Relaxed surfaces of MgGa2O4 (Fd-3m)

Miller indices refer to the conventional cell with roughly a = 8.3 Å. A slab's termination, or an adsorbate's site, needn't be the most stable one. Unless it was free, the lattice is the bulk crystal's, which may come from another functional.

A (310) slab (32 Ga, 16 Mg and 64 O atoms), relaxed in r2SCAN:
112
Lattice="8.3394 0 0 0 13.1857 0 0 0 24.9877" pbc="T T F"
O 6 2.985 7.141
O 2.437 2.782 7.261
Ga 4.169 3.079 7.487
O 8.011 11.492 7.56
Mg 7.072 1.562 7.937
O 4.416 4.96 7.866
Ga 6.349 4.66 8.018
O 4.459 11.359 7.976
Ga 6.34 11.449 8.043
O 8.245 4.801 8.06
Mg 4.518 6.974 8.351
O 2.267 0.119 8.546
O 2.128 6.783 8.499
O 6.056 0.092 8.647
O 6.419 6.556 8.598
Ga 0.129 6.591 8.688
Ga 4.092 13.173 8.738
Ga 2.051 1.965 8.921
Mg 0.99 11.866 8.936
O 4.144 1.955 9.099
O 0.179 8.419 9.067
O 0.089 2.044 9.22
Mg 2.946 5.163 9.207
Ga 2.032 8.507 9.321
O 4.033 8.623 9.252
Ga 4.184 10.515 9.733
O 2.166 10.408 9.805
O 6.188 10.685 9.843
O 1.962 3.754 9.941
Ga 0.032 3.944 9.875
O 6.375 4.081 9.878
Mg 7.337 9.199 10.42
O 8.281 5.867 10.506
O 4.276 6.069 10.511
O 4.293 12.423 10.498
Mg 5.231 2.632 10.585
Ga 6.3 5.964 10.558
Ga 6.259 12.546 10.594
O 8.245 12.567 10.582
Ga 0.057 1.284 11.124
O 1.988 1.412 11.113
O 6.176 7.805 11.247
Ga 4.187 7.931 11.216
O 2.193 8.032 11.196
O 6.387 1.205 11.254
O 4.067 9.833 11.646
O 0.094 3.195 11.711
Ga 2.118 3.218 11.807
Ga 2.095 9.914 11.797
Mg 3.109 0.011 11.856
Mg 1.064 6.599 11.937
O 0.103 9.947 11.935
O 4.099 3.392 11.966
O 6.142 5.41 12.445
O 2.219 5.141 12.509
Ga 4.174 5.276 12.532
O 1.972 11.731 12.543
Ga 0.005 11.865 12.456
O 6.389 12.001 12.479
O 8.269 0.564 13.022
Mg 7.279 3.944 13.131
O 4.273 7.194 13.053
Mg 5.233 10.543 13.051
Ga 6.288 0.738 13.181
Ga 6.264 7.227 13.19
O 4.264 0.761 13.277
O 8.237 7.309 13.342
O 2.217 2.75 13.733
O 2.007 9.337 13.741
O 6.362 9.109 13.792
Ga 0.017 9.21 13.771
O 6.158 2.544 13.875
Ga 4.227 2.672 13.864
Mg 1.062 1.324 14.402
Ga 2.09 4.595 14.394
O 4.076 4.574 14.406
Ga 2.13 11.178 14.43
O 0.123 4.718 14.49
O 0.106 11.073 14.476
O 4.111 11.275 14.482
Mg 3.167 7.942 14.567
O 6.131 0.202 15.047
Ga 4.202 0.012 15.112
O 2.018 6.457 15.145
O 2.205 13.06 15.11
O 6.336 6.733 15.182
Ga 0.014 6.627 15.255
O 8.202 8.518 15.736
Ga 6.202 8.635 15.667
O 4.259 1.911 15.767
Mg 7.115 11.978 15.781
O 8.313 2 15.889
O 4.349 8.723 15.921
Ga 6.221 1.991 16.066
Mg 5.16 5.275 16.052
Ga 8.261 3.968 16.25
O 1.886 3.864 16.341
Ga 4.299 10.551 16.3
O 6.437 3.837 16.441
O 2.249 10.586 16.389
O 6.298 10.359 16.488
Mg 0.349 10.168 16.636
Ga 2.171 5.692 16.945
O 4.075 12.34 16.928
O 0.289 5.782 17.012
Ga 2.179 12.481 16.97
Mg 2.903 2.394 17.051
O 0.246 12.182 17.121
O 3.841 5.649 17.427
Ga -0.001 0.877 17.5
O 6.607 1.174 17.727
O 1.83 0.971 17.847
